Relaxed structures: I4/mmm In(001) on Fm-3m Li3Sb(100)

2 cells of In(001) on 1 of Li3Sb(100), with [1-10] along [011]; the film is strained by −1.3% and −1.3% in the plane and +3.2% along its normal. The learned potential PET-MAD placed the film on the substrate, for up to three pairs of terminations. DFT then relaxed up to 6 Å on each side of the interface, with the rest of the substrate held and the rest of the film rigid, and the same atoms of each slab alone.

The interface (10 In, 21 Li and 7 Sb atoms), relaxed in r2SCAN+rVV10:
38
Lattice="4.6144 0 0 0 4.6144 0 0 0 48" pbc="T T F"
Li 0.005 2.277 7.183
Sb 2.309 2.324 8.564
Li 0.004 4.6 8.871
Li 2.311 0.008 10.219
Li 0.002 2.304 10.258
Li 2.309 2.307 11.839
Sb 4.612 0 11.863
Li 2.307 0 13.448
Li 0 2.307 13.448
Li 0 0 15.079
Sb 2.307 2.307 15.079
Li 2.307 0 16.711
Li 0 2.307 16.711
Sb 0 0 18.342
Li 2.307 2.307 18.342
Li 2.307 0 19.974
Li 0 2.307 19.974
Li 0 0 21.605
Sb 2.307 2.307 21.605
Li 2.307 0 23.237
Li 0 2.307 23.237
Li 2.255 2.311 24.842
Sb 0.022 4.614 24.846
Li 2.38 0.002 26.478
Li 4.564 2.305 26.47
Sb 2.24 2.309 28.062
Li 0.239 4.609 28.103
Li 4.528 2.304 29.573
In 2.231 2.317 31.235
In 4.542 0.006 31.42
In 2.242 0.014 33.743
In 4.551 2.324 33.72
In 2.249 2.26 36.176
In 4.556 4.567 36.176
In 4.556 2.254 38.568
In 2.249 4.562 38.568
In 2.249 2.258 40.973
In 4.556 4.565 40.973

The slab of Fm-3m Li3Sb(100) alone (21 Li and 7 Sb atoms), relaxed in r2SCAN+rVV10:
28
Lattice="4.6144 0 0 0 4.6144 0 0 0 35.84" pbc="T T F"
Li 0.005 2.277 6.767
Sb 2.309 2.324 8.148
Li 0.004 4.6 8.455
Li 2.311 0.008 9.803
Li 0.002 2.304 9.842
Sb 4.612 0 11.447
Li 2.309 2.307 11.423
Li 2.307 0 13.032
Li 0 2.307 13.032
Li 0 0 14.664
Sb 2.307 2.307 14.664
Li 2.307 0 16.295
Li 0 2.307 16.295
Sb 0 0 17.926
Li 2.307 2.307 17.926
Li 2.307 0 19.558
Li 0 2.307 19.558
Li 0 0 21.189
Sb 2.307 2.307 21.189
Li 2.307 0 22.821
Li 0 2.307 22.821
Sb 0.032 0.001 24.438
Li 2.23 2.306 24.469
Li 2.422 0.006 26.066
Li 4.542 2.309 26.061
Li 0.308 4.612 27.468
Sb 2.206 2.327 27.736
Li 4.491 2.274 29.128

The strained slab of I4/mmm In(001) alone (10 In atoms), relaxed in r2SCAN+rVV10:
10
Lattice="4.6144 0 0 0 4.6144 0 0 0 23.04" pbc="T T F"
In 2.243 2.281 6.724
In 4.551 4.588 6.724
In 4.551 2.279 9.129
In 2.243 4.587 9.129
In 2.245 2.281 11.519
In 4.552 4.588 11.519
In 4.551 2.275 13.911
In 2.244 4.582 13.911
In 2.244 2.279 16.316
In 4.552 4.586 16.316
